Relaxed structures from a DFT study of these cases:
- tetrakis(dimethylamido)hafnium adsorbed on a full inhibitor layer of HCOOH (bound by HCOOH → CHO2* + ½ H2; 6.7 per nm²) on bare Cu(111)
- the reaction Hf(NMe2)4 → C8H23HfN4* + H* (by C-H scission; Hf(NMe2)4 = tetrakis(dimethylamido)hafnium) at a full inhibitor layer of HCOOH (bound by HCOOH → CHO2* + ½ H2; 6.7 per nm²) on bare Cu(111)
- the reaction Hf(NMe2)4 → Hf(NMe2)3* + NMe2* (Hf(NMe2)4 = tetrakis(dimethylamido)hafnium) at a full inhibitor layer of HCOOH (bound by HCOOH → CHO2* + ½ H2; 6.7 per nm²) on bare Cu(111)
- the reaction [CHO2]* + Hf(NMe2)4 → NMe2* + [CHO2]Hf(NMe2)3* (Hf(NMe2)4 = tetrakis(dimethylamido)hafnium) at a full inhibitor layer of HCOOH (bound by HCOOH → CHO2* + ½ H2; 6.7 per nm²) on bare Cu(111)
- tetrakis(dimethylamido)hafnium adsorbed on a full inhibitor layer of HCOOH (bound by HCOOH → CHO2* + ½ H2; 6.7 per nm²), less one molecule per cell, on bare Cu(111)
- the reaction Hf(NMe2)4 → C8H23HfN4* + H* (by C-H scission; Hf(NMe2)4 = tetrakis(dimethylamido)hafnium) at a full inhibitor layer of HCOOH (bound by HCOOH → CHO2* + ½ H2; 6.7 per nm²), less one molecule per cell, on bare Cu(111)

They can include metastable forms and reference structures, such as a clean host or a free molecule. Learned potentials proposed many of the starting structures, and made any amorphous part.

A slab (C18Cu108H34HfN4O20), relaxed in r2SCAN+rVV10 with the first 54 atoms held:
185
Lattice="13.0813 0 0 -6.5407 11.3288 0 0 0 30" pbc="T T F"
Cu 2.907 0 6
Cu 7.267 0 6
Cu 11.628 0 6
Cu 0.727 1.259 6
Cu 5.087 1.259 6
Cu 9.448 1.259 6
Cu -1.454 2.518 6
Cu 2.907 2.518 6
Cu 7.267 2.518 6
Cu 0.727 3.776 6
Cu 5.087 3.776 6
Cu 9.448 3.776 6
Cu -1.454 5.035 6
Cu 2.907 5.035 6
Cu 7.267 5.035 6
Cu -3.634 6.294 6
Cu 0.727 6.294 6
Cu 5.087 6.294 6
Cu -1.454 7.553 6
Cu 2.907 7.553 6
Cu 7.267 7.553 6
Cu -3.634 8.811 6
Cu 0.727 8.811 6
Cu 5.087 8.811 6
Cu -5.814 10.07 6
Cu -1.453 10.07 6
Cu 2.907 10.07 6
Cu 1.454 0 8.056
Cu 5.814 0 8.056
Cu 10.174 0 8.056
Cu -0.727 1.259 8.056
Cu 3.634 1.259 8.056
Cu 7.994 1.259 8.056
Cu 1.454 2.518 8.056
Cu 5.814 2.518 8.056
Cu 10.174 2.518 8.056
Cu -0.727 3.776 8.056
Cu 3.634 3.776 8.056
Cu 7.994 3.776 8.056
Cu -2.907 5.035 8.056
Cu 1.454 5.035 8.056
Cu 5.814 5.035 8.056
Cu -0.727 6.294 8.056
Cu 3.634 6.294 8.056
Cu 7.994 6.294 8.056
Cu -2.907 7.553 8.056
Cu 1.454 7.553 8.056
Cu 5.814 7.553 8.056
Cu -5.087 8.811 8.056
Cu -0.727 8.811 8.056
Cu 3.634 8.811 8.056
Cu -2.907 10.07 8.056
Cu 1.454 10.07 8.056
Cu 5.814 10.07 8.056
Cu 2.162 1.243 10.073
Cu 6.536 1.239 10.142
Cu 10.88 1.244 10.105
Cu -0.017 2.509 10.095
Cu 4.369 2.505 10.088
Cu 8.724 2.495 10.145
Cu 6.542 3.738 10.078
Cu 2.166 3.77 10.086
Cu 10.894 3.76 10.114
Cu -0.003 5.028 10.132
Cu 4.338 5.021 10.091
Cu 8.697 5.015 10.088
Cu -2.186 6.281 10.125
Cu 6.529 6.296 10.086
Cu 8.708 7.516 10.098
Cu 4.338 7.559 10.097
Cu -2.167 8.796 10.094
Cu 2.147 8.769 10.122
Cu 6.528 8.797 10.132
Cu -4.363 10.074 10.098
Cu 4.357 10.065 10.088
Cu -2.175 11.309 10.13
Cu 2.156 11.316 10.091
Cu 6.538 11.295 10.102
Cu 2.174 6.276 10.158
Cu -0.023 7.529 10.16
Cu -0.01 10.043 10.162
Cu 2.902 2.486 12.039
Cu -3.663 8.784 12.026
Cu 2.89 10.046 12.047
Cu 2.879 0.008 12.139
Cu 0.724 1.232 12.084
Cu 11.573 2.536 12.136
Cu 0.732 3.719 12.123
Cu 5.078 3.764 12.095
Cu 9.415 3.778 12.14
Cu -1.434 4.998 12.136
Cu 7.197 5.03 12.063
Cu 5.056 6.318 12.057
Cu 9.387 6.257 12.14
Cu 5.081 11.275 12.098
Cu 9.443 1.212 12.171
Cu 5.093 1.278 12.154
Cu 7.296 2.505 12.172
Cu 2.92 4.971 12.176
Cu 0.721 6.265 12.183
Cu -1.528 7.529 12.192
Cu 2.935 7.515 12.198
Cu 7.241 7.52 12.167
Cu 0.731 8.779 12.212
Cu 5.061 8.836 12.153
Cu -5.787 10.037 12.167
Cu -1.508 10.049 12.182
Cu 0.703 11.295 12.161
O 12.183 1.234 13.615
O 6.033 4.641 13.78
O 9.305 5.058 13.888
O 2.721 0.864 13.965
O 0.962 3.44 14.045
O 7.342 0.013 14.102
O 9.462 0.76 14.113
O 4.856 1.549 14.1
O 2.993 4.41 14.086
O -1.557 4.832 14.095
O 0.76 6.359 14.133
O 3.445 7.349 14.146
O 7.371 7.589 14.14
O -2.044 7.7 14.133
O 4.771 9.159 14.126
O -5.507 9.834 14.117
O -1.914 9.945 14.123
O 7.335 2.86 14.158
O 0.821 8.606 14.172
C 6.634 3.807 14.543
C 3.756 1.228 14.595
C 1.983 3.884 14.622
C -2.693 4.986 14.568
C 8.401 0.349 14.665
C 0.813 7.468 14.706
C 4.11 8.254 14.699
C 7.492 8.714 14.684
C -2.068 8.835 14.68
C 12.084 1.12 14.893
H 12.246 0.109 15.288
O 11.835 2.073 15.641
H 6.503 3.965 15.621
H 3.667 1.287 15.69
H 2 3.776 15.718
H -2.784 5.042 15.659
H 8.421 0.276 15.763
H 0.851 7.45 15.806
H 4.121 8.258 15.802
H 7.539 8.724 15.785
H -2.251 8.849 15.767
H 9.396 2.484 15.967
H -5.244 11.198 16.085
H 1.587 1.552 16.506
H 8.615 3.978 16.489
C 9.148 3.083 16.843
C 1.365 0.568 16.932
H -0.549 5.289 16.91
H 1.196 5.536 16.874
H 2.239 0.26 17.535
H 8.418 2.522 17.457
C 0.363 5.196 17.506
H 6.173 9.919 17.476
N 10.334 3.434 17.578
N 0.165 0.626 17.736
Hf -0.912 2.423 17.803
N 0.567 3.824 17.93
H 2.678 3.969 17.908
H 9.692 5.376 18.102
C 6.372 10.662 18.271
H 0.295 5.888 18.36
C 1.854 3.65 18.567
C 10.044 4.444 18.574
H 2.02 2.601 18.822
H -5.891 10.247 18.885
H 5.482 10.726 18.901
H -2.148 4.684 19.164
H 9.258 4.13 19.28
H 9.547 1.736 19.409
H 1.938 4.242 19.491
N 11.605 1.921 19.746
C 10.279 1.595 20.204
H 0.506 1.932 20.437
H 10.215 0.549 20.55
C -0.5 1.688 20.782
H 12.591 0.634 21.108
H 9.977 2.223 21.059
H -0.71 2.295 21.676

A slab (C18Cu108H34HfN4O20), relaxed in r2SCAN+rVV10 with the first 54 atoms held:
185
Lattice="13.0813 0 0 -6.5407 11.3288 0 0 0 30" pbc="T T F"
Cu 2.907 0 6
Cu 7.267 0 6
Cu 11.628 0 6
Cu 0.727 1.259 6
Cu 5.087 1.259 6
Cu 9.448 1.259 6
Cu -1.454 2.518 6
Cu 2.907 2.518 6
Cu 7.267 2.518 6
Cu 0.727 3.776 6
Cu 5.087 3.776 6
Cu 9.448 3.776 6
Cu -1.454 5.035 6
Cu 2.907 5.035 6
Cu 7.267 5.035 6
Cu -3.634 6.294 6
Cu 0.727 6.294 6
Cu 5.087 6.294 6
Cu -1.454 7.553 6
Cu 2.907 7.553 6
Cu 7.267 7.553 6
Cu -3.634 8.811 6
Cu 0.727 8.811 6
Cu 5.087 8.811 6
Cu -5.814 10.07 6
Cu -1.453 10.07 6
Cu 2.907 10.07 6
Cu 1.454 0 8.056
Cu 5.814 0 8.056
Cu 10.174 0 8.056
Cu -0.727 1.259 8.056
Cu 3.634 1.259 8.056
Cu 7.994 1.259 8.056
Cu 1.454 2.518 8.056
Cu 5.814 2.518 8.056
Cu 10.174 2.518 8.056
Cu -0.727 3.776 8.056
Cu 3.634 3.776 8.056
Cu 7.994 3.776 8.056
Cu -2.907 5.035 8.056
Cu 1.454 5.035 8.056
Cu 5.814 5.035 8.056
Cu -0.727 6.294 8.056
Cu 3.634 6.294 8.056
Cu 7.994 6.294 8.056
Cu -2.907 7.553 8.056
Cu 1.454 7.553 8.056
Cu 5.814 7.553 8.056
Cu -5.087 8.811 8.056
Cu -0.727 8.811 8.056
Cu 3.634 8.811 8.056
Cu -2.907 10.07 8.056
Cu 1.454 10.07 8.056
Cu 5.814 10.07 8.056
Cu 2.168 1.24 10.086
Cu 6.53 1.233 10.144
Cu 10.888 1.24 10.084
Cu -0.017 2.504 10.093
Cu 4.374 2.506 10.092
Cu 8.72 2.496 10.122
Cu 6.537 3.739 10.083
Cu 2.16 3.765 10.079
Cu 10.893 3.763 10.109
Cu -0.011 5.025 10.138
Cu 4.342 5.023 10.113
Cu 8.685 5.021 10.08
Cu -2.184 6.282 10.126
Cu 2.169 6.265 10.128
Cu 6.511 6.295 10.109
Cu 8.707 7.522 10.087
Cu 4.35 7.553 10.085
Cu -2.165 8.794 10.095
Cu 2.16 8.794 10.132
Cu 6.534 8.8 10.127
Cu -4.358 10.077 10.108
Cu 4.349 10.062 10.097
Cu -2.177 11.306 10.143
Cu 2.146 11.308 10.09
Cu 6.548 11.291 10.096
Cu -0.015 7.531 10.163
Cu -0.011 10.037 10.17
Cu 2.909 2.493 12.034
Cu -3.647 8.782 12.026
Cu 0.743 1.227 12.089
Cu 9.442 1.23 12.112
Cu 11.549 2.534 12.126
Cu 0.711 3.712 12.125
Cu 5.092 3.763 12.126
Cu 9.403 3.779 12.113
Cu -1.445 4.994 12.149
Cu 7.181 5.029 12.074
Cu 5.028 6.329 12.126
Cu 9.388 6.263 12.11
Cu 2.908 7.528 12.112
Cu 7.247 7.517 12.149
Cu 5.074 8.85 12.134
Cu 2.902 10.077 12.112
Cu 5.118 11.283 12.073
Cu 2.888 0.013 12.179
Cu 5.081 1.278 12.168
Cu 7.303 2.486 12.152
Cu 2.893 4.95 12.157
Cu 0.723 6.254 12.18
Cu -1.512 7.523 12.196
Cu 0.751 8.772 12.229
Cu -5.773 10.024 12.185
Cu -1.498 10.034 12.191
Cu 0.672 11.298 12.176
O 12.29 1.269 13.561
O 6.099 4.541 13.837
O 9.599 0.103 13.852
O 9.245 5.13 13.855
O 3.892 6.931 13.903
O 3.019 4.194 14.025
O 2.762 0.725 14.063
O 4.862 1.529 14.114
O 7.471 2.791 14.126
O 0.914 3.41 14.061
O -1.632 4.832 14.116
O 0.879 6.309 14.137
O 7.447 7.522 14.114
O 4.838 8.946 14.146
O -5.453 9.768 14.141
O -1.772 9.922 14.15
O -1.908 7.679 14.159
O 1.096 8.547 14.187
O 0.84 11.319 14.153
C 8.543 0.017 14.576
C 3.792 1.161 14.647
C 1.997 3.731 14.6
C 6.781 3.733 14.553
C -2.773 5.045 14.556
C 4.342 7.895 14.595
C 1.034 7.405 14.717
C 7.609 8.631 14.678
C -1.91 8.813 14.709
C 12.412 1.135 14.845
H -0.005 0.321 15.161
H 6.749 3.904 15.638
H -2.899 5.161 15.641
H 3.731 1.244 15.743
O 11.834 1.852 15.66
H 2.072 3.565 15.687
H 4.281 7.78 15.688
H 2.175 11.291 15.66
H 1.13 7.37 15.815
H 7.757 8.603 15.769
H -2.054 8.826 15.802
H 9.751 2.918 16.147
H -0.852 4.294 16.203
H 5.808 9.628 16.459
H 8.303 2.024 16.594
H 0.674 5.031 16.634
H -4.837 10.759 16.566
C 9.163 2.577 17
C -0.236 4.575 17.055
H 8.751 3.46 17.519
C 5.731 10.03 17.479
H -0.745 5.369 17.629
C -5.169 11.064 17.572
H 4.664 10.209 17.665
N 6.483 11.252 17.653
H 1.89 0.67 17.812
N 9.961 1.755 17.881
N 0.075 3.427 17.877
Hf 12.043 1.684 17.951
H 6.059 9.244 18.18
H 2.032 4.069 18.346
H -4.817 10.3 18.286
H 8.351 0.48 18.382
C 1.104 3.742 18.842
C 9.126 1.099 18.863
H 9.723 0.46 19.517
H 8.596 1.823 19.505
H 1.336 2.875 19.466
H 0.799 4.56 19.515
N 12.121 1.527 20.029
H -1.91 3.394 20.179
H 6.526 11.011 20.261
C 11.56 2.598 20.82
C 12.647 0.483 20.87
H 11.868 0.053 21.521
H 0.354 0.86 21.541
H 10.733 2.247 21.457
H -0.769 3.043 21.491

A slab (C10Cu108H10O20), relaxed in r2SCAN+rVV10 with the first 54 atoms held:
148
Lattice="13.0813 0 0 -6.5407 11.3288 0 0 0 22.5" pbc="T T F"
Cu 2.907 0 6
Cu 7.267 0 6
Cu 11.628 0 6
Cu 0.727 1.259 6
Cu 5.087 1.259 6
Cu 9.448 1.259 6
Cu -1.454 2.518 6
Cu 2.907 2.518 6
Cu 7.267 2.518 6
Cu 0.727 3.776 6
Cu 5.087 3.776 6
Cu 9.448 3.776 6
Cu -1.454 5.035 6
Cu 2.907 5.035 6
Cu 7.267 5.035 6
Cu -3.634 6.294 6
Cu 0.727 6.294 6
Cu 5.087 6.294 6
Cu -1.454 7.553 6
Cu 2.907 7.553 6
Cu 7.267 7.553 6
Cu -3.634 8.811 6
Cu 0.727 8.811 6
Cu 5.087 8.811 6
Cu -5.814 10.07 6
Cu -1.453 10.07 6
Cu 2.907 10.07 6
Cu 1.454 0 8.056
Cu 5.814 0 8.056
Cu 10.174 0 8.056
Cu -0.727 1.259 8.056
Cu 3.634 1.259 8.056
Cu 7.994 1.259 8.056
Cu 1.454 2.518 8.056
Cu 5.814 2.518 8.056
Cu 10.174 2.518 8.056
Cu -0.727 3.776 8.056
Cu 3.634 3.776 8.056
Cu 7.994 3.776 8.056
Cu -2.907 5.035 8.056
Cu 1.454 5.035 8.056
Cu 5.814 5.035 8.056
Cu -0.727 6.294 8.056
Cu 3.634 6.294 8.056
Cu 7.994 6.294 8.056
Cu -2.907 7.553 8.056
Cu 1.454 7.553 8.056
Cu 5.814 7.553 8.056
Cu -5.087 8.811 8.056
Cu -0.727 8.811 8.056
Cu 3.634 8.811 8.056
Cu -2.907 10.07 8.056
Cu 1.454 10.07 8.056
Cu 5.814 10.07 8.056
Cu 2.164 1.24 10.091
Cu 6.53 1.235 10.139
Cu 10.887 1.239 10.076
Cu -0.015 2.5 10.095
Cu 4.374 2.509 10.091
Cu 8.719 2.498 10.119
Cu 6.538 3.743 10.085
Cu 2.16 3.764 10.078
Cu 10.893 3.764 10.109
Cu -0.011 5.022 10.136
Cu 4.345 5.024 10.113
Cu 8.687 5.024 10.087
Cu -2.187 6.282 10.129
Cu 2.169 6.263 10.124
Cu 6.514 6.3 10.118
Cu 8.707 7.516 10.1
Cu 4.35 7.552 10.083
Cu -2.168 8.791 10.095
Cu 2.159 8.792 10.13
Cu 6.535 8.799 10.129
Cu -4.358 10.074 10.105
Cu 4.347 10.061 10.098
Cu -2.177 11.306 10.139
Cu 2.144 11.306 10.086
Cu 6.546 11.295 10.1
Cu -0.017 7.528 10.16
Cu -0.014 10.034 10.162
Cu 2.912 2.495 12.037
Cu -3.65 8.778 12.032
Cu 0.754 1.232 12.12
Cu 9.437 1.23 12.1
Cu 11.541 2.534 12.118
Cu 0.714 3.712 12.122
Cu 5.098 3.766 12.129
Cu 9.4 3.775 12.112
Cu -1.44 4.999 12.149
Cu 7.186 5.035 12.082
Cu 5.036 6.333 12.128
Cu 9.397 6.251 12.146
Cu 2.907 7.523 12.105
Cu 5.073 8.847 12.132
Cu 2.887 10.069 12.114
Cu 5.102 11.279 12.074
Cu 2.893 0.007 12.171
Cu 5.082 1.282 12.161
Cu 7.303 2.485 12.152
Cu 2.9 4.949 12.152
Cu 0.728 6.254 12.175
Cu -1.512 7.521 12.195
Cu 7.26 7.525 12.177
Cu 0.743 8.768 12.223
Cu -5.777 10.033 12.167
Cu -1.504 10.031 12.186
Cu 0.656 11.292 12.16
O 12.287 1.261 13.482
O 6.12 4.538 13.841
O 3.013 11.314 13.803
O 9.294 5.081 13.877
O 3.897 6.921 13.89
O 2.762 0.749 14.04
O 3.006 4.223 14.028
O 7.34 0.006 14.139
O 4.863 1.548 14.106
O 7.479 2.779 14.13
O 0.908 3.419 14.061
O -1.577 4.803 14.11
O 0.89 6.317 14.13
O 7.458 7.623 14.147
O 4.818 8.946 14.143
O -5.557 9.877 14.124
O -1.797 9.917 14.142
O -1.891 7.67 14.155
O 1.087 8.556 14.181
C 8.507 0.031 14.547
C 3.786 1.188 14.63
C 6.799 3.726 14.556
C 1.97 3.793 14.605
C -2.724 4.904 14.567
C 4.328 7.892 14.587
C 1.035 7.414 14.71
C -1.914 8.804 14.702
C 7.515 8.757 14.689
C 12.129 1.291 14.815
H -0.217 0.645 15.318
O 11.284 1.935 15.372
H 8.694 0.103 15.626
H 6.77 3.9 15.64
H 3.714 1.282 15.725
H 2.016 3.718 15.702
H 10.223 4.823 15.653
H 4.25 7.778 15.679
H 1.13 7.38 15.807
H -2.058 8.816 15.794
H 7.566 8.768 15.79

A slab (C10Cu108H10O20), relaxed in r2SCAN+rVV10 with the first 54 atoms held:
148
Lattice="13.0813 0 0 -6.5407 11.3288 0 0 0 22.5" pbc="T T F"
Cu 2.907 0 6
Cu 7.267 0 6
Cu 11.628 0 6
Cu 0.727 1.259 6
Cu 5.087 1.259 6
Cu 9.448 1.259 6
Cu -1.454 2.518 6
Cu 2.907 2.518 6
Cu 7.267 2.518 6
Cu 0.727 3.776 6
Cu 5.087 3.776 6
Cu 9.448 3.776 6
Cu -1.454 5.035 6
Cu 2.907 5.035 6
Cu 7.267 5.035 6
Cu -3.634 6.294 6
Cu 0.727 6.294 6
Cu 5.087 6.294 6
Cu -1.454 7.553 6
Cu 2.907 7.553 6
Cu 7.267 7.553 6
Cu -3.634 8.811 6
Cu 0.727 8.811 6
Cu 5.087 8.811 6
Cu -5.814 10.07 6
Cu -1.453 10.07 6
Cu 2.907 10.07 6
Cu 1.454 0 8.056
Cu 5.814 0 8.056
Cu 10.174 0 8.056
Cu -0.727 1.259 8.056
Cu 3.634 1.259 8.056
Cu 7.994 1.259 8.056
Cu 1.454 2.518 8.056
Cu 5.814 2.518 8.056
Cu 10.174 2.518 8.056
Cu -0.727 3.776 8.056
Cu 3.634 3.776 8.056
Cu 7.994 3.776 8.056
Cu -2.907 5.035 8.056
Cu 1.454 5.035 8.056
Cu 5.814 5.035 8.056
Cu -0.727 6.294 8.056
Cu 3.634 6.294 8.056
Cu 7.994 6.294 8.056
Cu -2.907 7.553 8.056
Cu 1.454 7.553 8.056
Cu 5.814 7.553 8.056
Cu -5.087 8.811 8.056
Cu -0.727 8.811 8.056
Cu 3.634 8.811 8.056
Cu -2.907 10.07 8.056
Cu 1.454 10.07 8.056
Cu 5.814 10.07 8.056
Cu 2.161 1.234 10.094
Cu 6.528 1.234 10.141
Cu 10.889 1.245 10.083
Cu -0.024 2.504 10.117
Cu 4.367 2.505 10.092
Cu 8.72 2.5 10.118
Cu 6.538 3.735 10.083
Cu 2.153 3.761 10.078
Cu 10.898 3.769 10.112
Cu -0.004 5.024 10.142
Cu 4.344 5.018 10.108
Cu 8.693 5.027 10.085
Cu -2.18 6.287 10.133
Cu 2.172 6.268 10.122
Cu 6.514 6.281 10.098
Cu 8.723 7.531 10.128
Cu 4.351 7.551 10.083
Cu 2.165 8.798 10.13
Cu 6.532 8.779 10.092
Cu -4.328 10.057 10.113
Cu 4.35 10.067 10.093
Cu -2.176 11.306 10.141
Cu 2.145 11.306 10.086
Cu 6.547 11.306 10.057
Cu -0.016 7.533 10.161
Cu -2.196 8.785 10.153
Cu -0.015 10.031 10.155
Cu 2.897 2.49 12.037
Cu 7.279 10.031 12.041
Cu 0.71 1.218 12.122
Cu 9.45 1.218 12.1
Cu 11.54 2.514 12.15
Cu 5.098 3.756 12.123
Cu 9.402 3.782 12.111
Cu 2.891 4.946 12.136
Cu -1.426 5.012 12.144
Cu 7.191 5.021 12.074
Cu 9.406 6.243 12.138
Cu 5.018 6.313 12.12
Cu 2.928 7.538 12.11
Cu 7.216 7.499 12.131
Cu 5.098 8.863 12.115
Cu 2.922 10.082 12.117
Cu 5.143 11.319 12.062
Cu 2.875 0.011 12.176
Cu 5.073 1.281 12.165
Cu 7.315 2.476 12.155
Cu 0.701 3.69 12.151
Cu 0.75 6.252 12.175
Cu -1.494 7.529 12.21
Cu -3.708 8.787 12.201
Cu 0.771 8.773 12.219
Cu -1.484 10.04 12.175
Cu 0.676 11.299 12.154
O 12.781 0.469 13.823
O 6.096 4.5 13.827
O 9.333 5.149 13.906
O 4.014 6.936 13.892
O 3.046 11.222 13.856
O 3.036 4.173 13.99
O 7.366 0.019 14.126
O 2.799 0.554 14.087
O 4.828 1.534 14.103
O 11.377 2.191 14.134
O 7.504 2.783 14.138
O 0.934 3.382 14.1
O -1.526 4.942 14.11
O 1.009 6.31 14.122
O 7.258 7.327 14.102
O -4.248 8.927 14.139
O 4.957 8.959 14.119
O -1.561 9.95 14.122
O -1.637 7.705 14.179
O 1.247 8.545 14.161
C 12.09 1.263 14.549
C 2.019 3.745 14.603
C 6.79 3.712 14.552
C -2.668 5.019 14.577
C 4.494 7.898 14.573
C 1.981 11.304 14.561
C 3.804 1.06 14.65
C 1.194 7.404 14.694
C 8.017 8.141 14.679
C -1.643 8.848 14.705
H 8.671 0.019 15.649
H 12.138 1.085 15.631
H 6.745 3.892 15.635
H 3.767 1.114 15.749
H 2.11 3.666 15.698
H -2.784 4.965 15.669
H 4.483 7.767 15.666
H 1.332 7.37 15.787
H 7.96 8.174 15.779
H -1.721 8.88 15.803

A slab (C18Cu108H34HfN4O20), relaxed in r2SCAN+rVV10 with the first 54 atoms held:
185
Lattice="13.0813 0 0 -6.5407 11.3288 0 0 0 30" pbc="T T F"
Cu 2.907 0 6
Cu 7.267 0 6
Cu 11.628 0 6
Cu 0.727 1.259 6
Cu 5.087 1.259 6
Cu 9.448 1.259 6
Cu -1.454 2.518 6
Cu 2.907 2.518 6
Cu 7.267 2.518 6
Cu 0.727 3.776 6
Cu 5.087 3.776 6
Cu 9.448 3.776 6
Cu -1.454 5.035 6
Cu 2.907 5.035 6
Cu 7.267 5.035 6
Cu -3.634 6.294 6
Cu 0.727 6.294 6
Cu 5.087 6.294 6
Cu -1.454 7.553 6
Cu 2.907 7.553 6
Cu 7.267 7.553 6
Cu -3.634 8.811 6
Cu 0.727 8.811 6
Cu 5.087 8.811 6
Cu -5.814 10.07 6
Cu -1.453 10.07 6
Cu 2.907 10.07 6
Cu 1.454 0 8.056
Cu 5.814 0 8.056
Cu 10.174 0 8.056
Cu -0.727 1.259 8.056
Cu 3.634 1.259 8.056
Cu 7.994 1.259 8.056
Cu 1.454 2.518 8.056
Cu 5.814 2.518 8.056
Cu 10.174 2.518 8.056
Cu -0.727 3.776 8.056
Cu 3.634 3.776 8.056
Cu 7.994 3.776 8.056
Cu -2.907 5.035 8.056
Cu 1.454 5.035 8.056
Cu 5.814 5.035 8.056
Cu -0.727 6.294 8.056
Cu 3.634 6.294 8.056
Cu 7.994 6.294 8.056
Cu -2.907 7.553 8.056
Cu 1.454 7.553 8.056
Cu 5.814 7.553 8.056
Cu -5.087 8.811 8.056
Cu -0.727 8.811 8.056
Cu 3.634 8.811 8.056
Cu -2.907 10.07 8.056
Cu 1.454 10.07 8.056
Cu 5.814 10.07 8.056
Cu 6.546 11.303 10.024
Cu 2.187 1.235 10.099
Cu 6.532 1.231 10.146
Cu 10.891 1.236 10.057
Cu -0.015 2.5 10.093
Cu 4.371 2.508 10.095
Cu 8.7 2.501 10.079
Cu 6.537 3.744 10.074
Cu 2.151 3.763 10.079
Cu 10.899 3.776 10.09
Cu -0.014 5.03 10.144
Cu 4.339 5.02 10.104
Cu 8.71 5.034 10.098
Cu 2.166 6.271 10.125
Cu 6.513 6.29 10.088
Cu 8.725 7.536 10.145
Cu 4.351 7.554 10.088
Cu 2.164 8.798 10.145
Cu 6.538 8.796 10.106
Cu -4.336 10.059 10.145
Cu 4.342 10.051 10.1
Cu 2.152 11.298 10.092
Cu -2.184 6.294 10.154
Cu -0.018 7.538 10.165
Cu -2.2 8.788 10.165
Cu -0.014 10.033 10.169
Cu -2.177 11.303 10.15
Cu 9.441 1.206 12.033
Cu 11.674 0.001 12.061
Cu 0.709 1.216 12.095
Cu 2.902 2.507 12.057
Cu 11.621 2.469 12.085
Cu 0.673 3.682 12.136
Cu 5.111 3.775 12.106
Cu 9.405 3.773 12.069
Cu 2.868 4.953 12.136
Cu 7.222 5.038 12.056
Cu 5.023 6.299 12.11
Cu 2.929 7.528 12.119
Cu 7.209 7.521 12.121
Cu 5.091 8.848 12.136
Cu 7.248 10.09 12.1
Cu 2.888 0.03 12.223
Cu 5.082 1.281 12.153
Cu 7.297 2.504 12.154
Cu -1.46 4.991 12.166
Cu 0.732 6.234 12.178
Cu 9.412 6.23 12.191
Cu -1.487 7.535 12.219
Cu -3.724 8.806 12.233
Cu 0.776 8.764 12.232
Cu -1.474 10.044 12.19
Cu 2.936 10.093 12.164
Cu 0.711 11.311 12.176
H 13.074 0.007 13.058
O 10.24 2.435 13.645
O 2.957 3.843 13.905
O 5.902 4.5 13.863
O 3.963 6.89 13.9
O 7.439 0.049 14.13
O 4.904 1.496 14.091
O 7.459 2.911 14.14
O 0.79 3.288 14.119
O -1.572 4.91 14.136
O 9.417 5.731 14.144
O 1.03 6.239 14.131
O 7.209 7.308 14.082
O -1.527 9.951 14.146
O 3.059 10.757 14.07
O 2.876 0.516 14.182
O -1.546 7.708 14.201
O 1.216 8.48 14.184
O -4.202 8.807 14.211
O 5.013 8.855 14.152
C 1.932 3.502 14.569
C 6.69 3.796 14.563
C 4.494 7.816 14.593
C 3.914 1.021 14.688
C -2.601 5.349 14.696
C 1.191 7.337 14.707
C 8.046 8.003 14.699
C -1.57 8.847 14.728
C 1.989 11.088 14.654
C 10.271 2.38 14.9
H 5.684 11.158 15.166
H -5.66 10.477 15.306
H 9.4 2.768 15.439
O 11.241 1.891 15.539
H 6.697 4.012 15.643
H 2.084 3.363 15.652
H 4.48 7.667 15.684
C -6.433 11.158 15.662
H 3.949 1.075 15.788
H -2.589 5.374 15.798
H 1.332 7.3 15.801
H 8.04 7.912 15.8
H -1.622 8.876 15.829
H 2.035 11.141 15.756
H -0.304 4.639 16.087
N 0.319 0.621 16.636
H 1.223 5.081 16.833
H -4.275 11.139 16.836
C 0.176 4.83 17.052
C 1.612 0.55 17.304
H 2.084 1.534 17.272
H 8.12 2.629 17.288
Hf -1.204 2.196 17.533
H -0.283 5.727 17.498
H 9.136 1.252 17.736
H 9.043 4.948 17.707
N 0.086 3.686 17.944
C 8.897 2.29 17.994
N 10.084 3.118 17.963
H 5.705 10.356 18.232
H 1.45 0.302 18.355
C 9.787 4.471 18.367
H -2.391 5.084 18.354
H 1.912 4.037 18.94
H 8.437 2.276 18.995
N 11.848 0.896 19.112
C 0.846 3.883 19.16
C 5.436 10.787 19.197
H 9.37 4.507 19.387
H 4.494 10.319 19.521
H 0.499 4.768 19.714
H 0.759 3.015 19.816
H 6.203 10.49 19.929
H 11.324 2.526 20.344
C 11.441 1.441 20.396
H 10.481 1.019 20.731
H 12.185 1.22 21.176
